Relaxed surfaces of TaGaCo2 (Fm-3m)

Miller indices refer to the conventional cell with roughly a = 5.9 Å. A slab's termination, or an adsorbate's site, needn't be the most stable one. Unless it was free, the lattice is the bulk crystal's, which may come from another functional.

A (110) slab (10 Co, 5 Ga and 5 Ta atoms, net moment 8.2 μB), relaxed in r2SCAN:
20
Lattice="4.1802 0 0 0 5.9117 0 0 0 23.2604" pbc="T T F"
Ga 0 2.956 7.365
Ta 0 0 7.472
Co 2.09 1.499 7.559
Co 2.09 4.413 7.559
Ga 2.09 0 9.545
Co 0 1.45 9.511
Ta 2.09 2.956 9.531
Co 0 4.462 9.511
Ta 0 0 11.63
Co 2.09 1.469 11.63
Ga 0 2.956 11.63
Co 2.09 4.443 11.63
Ga 2.09 0 13.716
Co 0 1.45 13.749
Ta 2.09 2.956 13.73
Co 0 4.462 13.749
Co 2.09 1.499 15.701
Co 2.09 4.413 15.701
Ta 0 0 15.788
Ga 0 2.956 15.896

A (110) slab with O added as an adsorbate (20 Co, 10 Ga, 1 O and 10 Ta atoms, net moment 18.6 μB), relaxed in r2SCAN with the first 24 atoms held:
41
Lattice="4.1802 5.9117 0 -4.1802 5.9117 0 0 0 23.2604" pbc="T T F"
Ga 0 2.956 6.115
Ga 0 8.868 6.115
Ta 0 0 6.222
Ta 0 5.912 6.222
Co -2.09 4.413 6.309
Co 2.09 4.413 6.309
Co -2.09 7.411 6.309
Co 2.09 7.411 6.309
Co 0 1.45 8.261
Ta -2.09 2.956 8.281
Ta 2.09 2.956 8.281
Co 0 4.462 8.261
Ga -2.09 5.912 8.295
Ga 2.09 5.912 8.295
Co 0 7.362 8.261
Co 0 10.374 8.261
Ta 0 0 10.38
Ga 0 2.956 10.38
Co -2.09 4.443 10.38
Co 2.09 4.443 10.38
Ta 0 5.912 10.38
Co -2.09 7.38 10.38
Co 2.09 7.38 10.38
Ga 0 8.868 10.38
Ga -2.09 5.912 12.416
Co 0.033 1.432 12.532
Ta 2.09 3.004 12.467
Co -0.033 4.479 12.532
Ga 2.09 5.911 12.499
Co -0.033 7.344 12.532
Ta 2.09 8.82 12.468
Co 0.033 10.391 12.532
Co -2.09 4.191 14.491
Co 2.09 4.49 14.526
Co 2.09 7.332 14.525
Co -2.09 7.632 14.488
Ga 0 2.955 14.595
Ta -4.045 5.911 14.605
Ta -0.135 5.911 14.605
Ga 0 8.867 14.595
O -2.09 5.913 15.467
